Relaxed structures: Zr4C2NO

In Zr4C2NO, every N atom was replaced by P, S or As. Each began in the structure of Zr4C2NO, and the atoms and the lattice relaxed within its symmetry.

Zr4C2NO (R-3m), relaxed in PBEsol (Quantum ESPRESSO):
{"group": "R-3m", "cell": {"a": 3.26, "c": 32.057}, "sites": [["C", "6c", 0, 0, 0.2503], ["N", "3b", 0, 0, 0.5], ["O", "3a", 0, 0, 0], ["Zr", "6c", 0, 0, 0.1248], ["Zr", "6c", 0, 0, 0.3776]]}

Zr4C2NO (R-3m), relaxed in SG4 (VASP):
{"group": "R-3m", "cell": {"a": 3.26, "c": 32.045}, "sites": [["C", "6c", 0, 0, 0.2503], ["N", "3b", 0, 0, 0.5], ["O", "3a", 0, 0, 0], ["Zr", "6c", 0, 0, 0.1248], ["Zr", "6c", 0, 0, 0.3776]]}

Zr4C2PO (R-3m), relaxed in PBEsol (Quantum ESPRESSO):
{"group": "R-3m", "cell": {"a": 3.35, "c": 33.969}, "sites": [["C", "6c", 0, 0, 0.2564], ["O", "3a", 0, 0, 0], ["P", "3b", 0, 0, 0.5], ["Zr", "6c", 0, 0, 0.1149], ["Zr", "6c", 0, 0, 0.3743]]}

Zr4C2PO (R-3m), relaxed in SG4 (VASP):
{"group": "R-3m", "cell": {"a": 3.348, "c": 33.959}, "sites": [["C", "6c", 0, 0, 0.2564], ["O", "3a", 0, 0, 0], ["P", "3b", 0, 0, 0.5], ["Zr", "6c", 0, 0, 0.115], ["Zr", "6c", 0, 0, 0.3743]]}

Zr4C2SO (R-3m), relaxed in PBEsol (Quantum ESPRESSO):
{"group": "R-3m", "cell": {"a": 3.333, "c": 34.161}, "sites": [["C", "6c", 0, 0, 0.2564], ["O", "3a", 0, 0, 0], ["S", "3b", 0, 0, 0.5], ["Zr", "6c", 0, 0, 0.1128], ["Zr", "6c", 0, 0, 0.3744]]}

Zr4C2SO (R-3m), relaxed in SG4 (VASP):
{"group": "R-3m", "cell": {"a": 3.331, "c": 34.159}, "sites": [["C", "6c", 0, 0, 0.2564], ["O", "3a", 0, 0, 0], ["S", "3b", 0, 0, 0.5], ["Zr", "6c", 0, 0, 0.1129], ["Zr", "6c", 0, 0, 0.3744]]}

Zr4C2AsO (R-3m), relaxed in PBEsol (Quantum ESPRESSO):
{"group": "R-3m", "cell": {"a": 3.35, "c": 34.842}, "sites": [["As", "3b", 0, 0, 0.5], ["C", "6c", 0, 0, 0.2582], ["O", "3a", 0, 0, 0], ["Zr", "6c", 0, 0, 0.1111], ["Zr", "6c", 0, 0, 0.3732]]}

Zr4C2AsO (R-3m), relaxed in SG4 (VASP):
{"group": "R-3m", "cell": {"a": 3.347, "c": 34.858}, "sites": [["As", "3b", 0, 0, 0.5], ["C", "6c", 0, 0, 0.2582], ["O", "3a", 0, 0, 0], ["Zr", "6c", 0, 0, 0.1111], ["Zr", "6c", 0, 0, 0.3732]]}
